Relaxed surfaces of Cs5TlSc2B4O12 (P1)

Miller indices refer to the conventional cell with roughly a = 8.1 Å, b = 7.1 Å, c = 8.1 Å, alpha = 85.3°, beta = 87.7°, gamma = 89.6°. A slab's termination, or an adsorbate's site, needn't be the most stable one. Unless it was free, the lattice is the bulk crystal's, which may come from another functional.

A (001) slab (8 B, 10 Cs, 24 O, 4 Sc and 2 Tl atoms), relaxed in r2SCAN with the first 18 atoms held:
48
Lattice="7.1116 0 0 0.0153 8.0907 0 0 0 31.0831" pbc="T T F"
B 6.155 0.526 12.527
O 7.112 1.504 12.508
O 4.855 5.137 12.879
O 5.134 0.383 13.426
B 3.577 4.985 13.466
O 2.878 6.2 13.534
O 3.074 3.802 13.856
Cs 2.295 1.063 14.532
Cs 5.814 3.014 14.799
Tl 2.748 5.199 16.284
Cs 6.35 7.124 16.461
O 0.46 4.416 16.79
O 0.049 2.072 17.318
B 0.83 3.227 17.327
O 2.144 7.755 17.568
O 2.047 3.056 18.006
O 4.181 6.703 18.445
B 3.22 7.669 18.414
Tl 1.987 4.927 8.285
Cs 5.733 6.85 8.469
O 6.937 4.124 8.871
O 6.526 1.743 9.315
B 0.196 2.888 9.293
O 1.421 7.238 9.571
O 1.456 2.695 9.907
O 3.472 6.199 10.373
B 2.54 7.198 10.356
Sc 0.727 0.879 10.628
Cs 4.238 2.93 10.795
O 2.681 0.139 11.3
O 6.183 7.709 11.45
Cs 0.625 4.895 11.971
Sc 4.27 6.978 12.202
Sc 1.339 1.246 18.71
Cs 4.838 3.348 18.985
O 3.268 0.552 19.436
O 6.838 0.01 19.573
Cs 1.312 5.352 20.012
Sc 4.911 7.356 20.307
B 6.737 0.993 20.575
O 0.582 1.978 20.562
O 5.526 5.543 21.05
O 5.662 0.919 21.412
B 4.232 5.396 21.648
O 3.522 6.599 21.612
O 3.777 4.205 22.069
Cs 2.898 1.425 22.356
Cs 6.417 3.446 22.85

A (101) slab (8 B, 10 Cs, 24 O, 4 Sc and 2 Tl atoms), relaxed in r2SCAN with the first 16 atoms held:
48
Lattice="7.1116 0 0 -0.6161 11.1588 0 0 0 28.2626" pbc="T T F"
O 1.416 5.835 12.173
O -0.171 7.653 12.322
B 6.155 2.478 12.434
Tl 2.116 8.559 12.541
O 5.134 1.727 12.949
Cs 4.2 5.258 13.046
O 0 3.165 13.13
Cs 5.719 9.756 14.059
Cs 2.295 1.393 14.204
O 3.55 8.026 15.12
Cs 0.642 5.928 15.207
O 1.513 9.387 15.279
O 3.074 3.769 15.726
Cs 5.814 2.543 15.803
B 2.589 8.714 15.799
O 4.855 5.397 16.021
Cs 5.815 4.172 8.493
O 3.591 2.514 9.261
O 1.423 3.657 9.44
Cs 0.735 0.422 9.469
Cs 5.201 8.123 9.846
B 2.577 3.12 9.936
O 2.585 9.253 9.987
O 4.337 10.946 10.228
B 3.05 10.409 10.47
Sc 4.283 1.566 11.008
O 6.204 2.613 11.03
O 6.513 5.638 11.009
O 2.898 0.094 11.313
O 2.679 3.088 11.356
Sc 0.76 4.057 11.393
B 0.196 6.442 11.828
B 3.587 4.877 16.308
O 0.029 0.04 16.917
Sc 4.297 7.175 16.878
O 6.212 8.169 16.896
O 2.879 5.66 17.231
O 2.665 8.648 17.21
Sc 0.738 9.634 17.225
B 0.945 0.899 17.534
O 2.183 0.297 17.8
O 0.669 2.19 17.824
Tl 2.76 2.989 18.275
B 6.126 8.123 18.32
O 4.988 7.57 18.824
Cs 4.28 10.749 18.808
O 0.036 8.741 18.979
Cs 2.172 6.874 19.746
